Relaxed structures from a DFT study of a single Ru adatom on one layer of pseudomorphic Au on Ru(0001)

They can include metastable forms and reference structures, such as a clean host or a free molecule. Learned potentials proposed many of the starting structures, and made any amorphous part.

A clean slab (Au16Ru48), relaxed in r2SCAN+rVV10 with the first 32 atoms held:
64
Lattice="10.7864 0 0 5.3932 9.3413 0 0 0 21.9" pbc="T T F"
Ru 0 0 2
Ru 2.697 0 2
Ru 5.393 0 2
Ru 8.09 0 2
Ru 1.348 2.335 2
Ru 4.045 2.335 2
Ru 6.742 2.335 2
Ru 9.438 2.335 2
Ru 2.697 4.671 2
Ru 5.393 4.671 2
Ru 8.09 4.671 2
Ru 10.786 4.671 2
Ru 4.045 7.006 2
Ru 6.742 7.006 2
Ru 9.438 7.006 2
Ru 12.135 7.006 2
Ru 2.697 1.557 4.127
Ru 5.393 1.557 4.127
Ru 8.09 1.557 4.127
Ru 10.786 1.557 4.127
Ru 4.045 3.892 4.127
Ru 6.742 3.892 4.127
Ru 9.438 3.892 4.127
Ru 12.135 3.892 4.127
Ru 5.393 6.228 4.127
Ru 8.09 6.228 4.127
Ru 10.786 6.228 4.127
Ru 13.483 6.228 4.127
Ru 6.742 8.563 4.127
Ru 9.438 8.563 4.127
Ru 12.135 8.563 4.127
Ru 14.831 8.563 4.127
Ru 0 0 6.162
Ru 2.697 0 6.162
Ru 5.393 0 6.162
Ru 8.09 0 6.162
Ru 1.348 2.335 6.162
Ru 4.045 2.335 6.162
Ru 6.742 2.335 6.162
Ru 9.438 2.335 6.162
Ru 2.697 4.671 6.162
Ru 5.393 4.671 6.162
Ru 8.09 4.671 6.162
Ru 10.786 4.671 6.162
Ru 4.045 7.006 6.162
Ru 6.742 7.006 6.162
Ru 9.438 7.006 6.162
Ru 12.135 7.006 6.162
Au 2.697 1.557 8.622
Au 5.393 1.557 8.622
Au 8.09 1.557 8.622
Au 10.786 1.557 8.622
Au 4.045 3.892 8.622
Au 6.742 3.892 8.622
Au 9.438 3.892 8.622
Au 12.135 3.892 8.622
Au 5.393 6.228 8.622
Au 8.09 6.228 8.622
Au 10.786 6.228 8.622
Au 13.483 6.228 8.622
Au 6.742 8.563 8.622
Au 9.438 8.563 8.622
Au 12.135 8.563 8.622
Au 14.831 8.563 8.622

A clean slab (Au16Ru48), relaxed in PBEsol with the first 32 atoms held:
64
Lattice="10.7644 0 0 5.3822 9.3222 0 0 0 21.8553" pbc="T T F"
Ru 0 0 1.996
Ru 2.691 0 1.996
Ru 5.382 0 1.996
Ru 8.073 0 1.996
Ru 1.345 2.33 1.996
Ru 4.037 2.33 1.996
Ru 6.728 2.33 1.996
Ru 9.419 2.33 1.996
Ru 2.691 4.661 1.996
Ru 5.382 4.661 1.996
Ru 8.073 4.661 1.996
Ru 10.764 4.661 1.996
Ru 4.037 6.992 1.996
Ru 6.728 6.992 1.996
Ru 9.419 6.992 1.996
Ru 12.11 6.992 1.996
Ru 2.691 1.554 4.118
Ru 5.382 1.554 4.118
Ru 8.073 1.554 4.118
Ru 10.764 1.554 4.118
Ru 4.037 3.884 4.118
Ru 6.728 3.884 4.118
Ru 9.419 3.884 4.118
Ru 12.11 3.884 4.118
Ru 5.382 6.215 4.118
Ru 8.073 6.215 4.118
Ru 10.764 6.215 4.118
Ru 13.456 6.215 4.118
Ru 6.728 8.545 4.118
Ru 9.419 8.545 4.118
Ru 12.11 8.545 4.118
Ru 14.801 8.545 4.118
Ru 0 0 6.152
Ru 2.691 0 6.152
Ru 5.382 0 6.152
Ru 8.073 0 6.152
Ru 1.345 2.33 6.152
Ru 4.037 2.33 6.152
Ru 6.728 2.33 6.152
Ru 9.419 2.33 6.152
Ru 2.691 4.661 6.152
Ru 5.382 4.661 6.152
Ru 8.073 4.661 6.152
Ru 10.764 4.661 6.152
Ru 4.037 6.992 6.152
Ru 6.728 6.992 6.152
Ru 9.419 6.992 6.152
Ru 12.11 6.992 6.152
Au 2.691 1.554 8.586
Au 5.382 1.554 8.586
Au 8.073 1.554 8.586
Au 10.764 1.554 8.586
Au 4.037 3.884 8.586
Au 6.728 3.884 8.586
Au 9.419 3.884 8.586
Au 12.11 3.884 8.586
Au 5.382 6.215 8.586
Au 8.073 6.215 8.586
Au 10.764 6.215 8.586
Au 13.456 6.215 8.586
Au 6.728 8.545 8.586
Au 9.419 8.545 8.586
Au 12.11 8.545 8.586
Au 14.801 8.545 8.586

A clean slab (Au16Ru48), relaxed in RPBE with the first 32 atoms held:
64
Lattice="10.9376 0 0 5.4688 9.4723 0 0 0 22.207" pbc="T T F"
Ru 0 0 2.028
Ru 2.734 0 2.028
Ru 5.469 0 2.028
Ru 8.203 0 2.028
Ru 1.367 2.368 2.028
Ru 4.102 2.368 2.028
Ru 6.836 2.368 2.028
Ru 9.57 2.368 2.028
Ru 2.734 4.736 2.028
Ru 5.469 4.736 2.028
Ru 8.203 4.736 2.028
Ru 10.938 4.736 2.028
Ru 4.102 7.104 2.028
Ru 6.836 7.104 2.028
Ru 9.57 7.104 2.028
Ru 12.305 7.104 2.028
Ru 2.734 1.579 4.184
Ru 5.469 1.579 4.184
Ru 8.203 1.579 4.184
Ru 10.938 1.579 4.184
Ru 4.102 3.947 4.184
Ru 6.836 3.947 4.184
Ru 9.57 3.947 4.184
Ru 12.305 3.947 4.184
Ru 5.469 6.315 4.184
Ru 8.203 6.315 4.184
Ru 10.938 6.315 4.184
Ru 13.672 6.315 4.184
Ru 6.836 8.683 4.184
Ru 9.57 8.683 4.184
Ru 12.305 8.683 4.184
Ru 15.039 8.683 4.184
Ru 0 0 6.244
Ru 2.734 0 6.244
Ru 5.469 0 6.244
Ru 8.203 0 6.244
Ru 1.367 2.368 6.244
Ru 4.102 2.368 6.244
Ru 6.836 2.368 6.244
Ru 9.57 2.368 6.244
Ru 2.734 4.736 6.244
Ru 5.469 4.736 6.244
Ru 8.203 4.736 6.244
Ru 10.938 4.736 6.244
Ru 4.102 7.104 6.244
Ru 6.836 7.104 6.244
Ru 9.57 7.104 6.244
Ru 12.305 7.104 6.244
Au 2.734 1.579 8.764
Au 5.469 1.579 8.764
Au 8.203 1.579 8.764
Au 10.938 1.579 8.764
Au 4.102 3.947 8.764
Au 6.836 3.947 8.764
Au 9.57 3.947 8.764
Au 12.305 3.947 8.764
Au 5.469 6.315 8.764
Au 8.203 6.315 8.764
Au 10.938 6.315 8.764
Au 13.672 6.315 8.764
Au 6.836 8.683 8.764
Au 9.57 8.683 8.764
Au 12.305 8.683 8.764
Au 15.039 8.683 8.764
